Relaxed point defects in Sb2PtY2 (R3m)

Each is one defect in a periodic cell, named by the atoms that it adds and removes. Nearby atoms may have rearranged, and its site needn't be the most stable one. Unless it was free, the lattice is the bulk crystal's, which may come from another functional.

One interstitial H atom (HPt8Sb16Y16), relaxed in r2SCAN with the lattice free:
41
Lattice="4.5432 7.869 0 0 -15.7381 -0.0001 0 -26.2301 -14.9555" pbc="T T T"
Y 0.001 -36.742 -13.275
Y 2.288 -32.782 -13.275
Y 0.001 -28.856 -13.269
Y 2.258 -24.913 -13.275
Pt 0.001 -34.102 -12.068
Pt 2.281 -30.172 -12.092
Pt 0.001 -26.223 -12.092
Pt 2.265 -22.303 -12.092
Sb 0.001 -31.49 -11.267
Sb 2.282 -27.539 -11.267
Sb 2.263 -19.67 -11.267
Sb 0.001 -23.61 -11.163
H 0.001 -28.856 -9.773
Y 0.001 -26.501 -9.256
Y 2.505 -22.164 -9.256
Y 2.04 -14.295 -9.256
Y 0.001 -18.364 -9.214
Sb 2.252 -24.909 -7.572
Sb 0.001 -21.011 -7.572
Sb 2.294 -17.04 -7.572
Sb 0.001 -13.118 -7.259
Y 0.001 -23.61 -5.825
Y 2.244 -19.658 -5.78
Y 0.001 -15.774 -5.78
Y 2.302 -11.789 -5.78
Pt 0.001 -20.996 -4.58
Pt 2.28 -17.048 -4.58
Pt 2.265 -9.179 -4.58
Pt 0.001 -13.118 -4.523
Sb 0.001 -18.364 -3.717
Sb 2.275 -14.43 -3.703
Sb 0.001 -10.493 -3.703
Sb 2.271 -6.561 -3.703
Y 2.256 -9.173 -1.753
Y 0.001 -5.268 -1.753
Y 2.29 -1.304 -1.753
Y 0.001 -13.118 -1.703
Sb 0.001 -15.752 -0.065
Sb 2.283 -11.801 -0.065
Sb 2.263 -3.932 -0.065
Sb 0.001 -7.872 -0.038
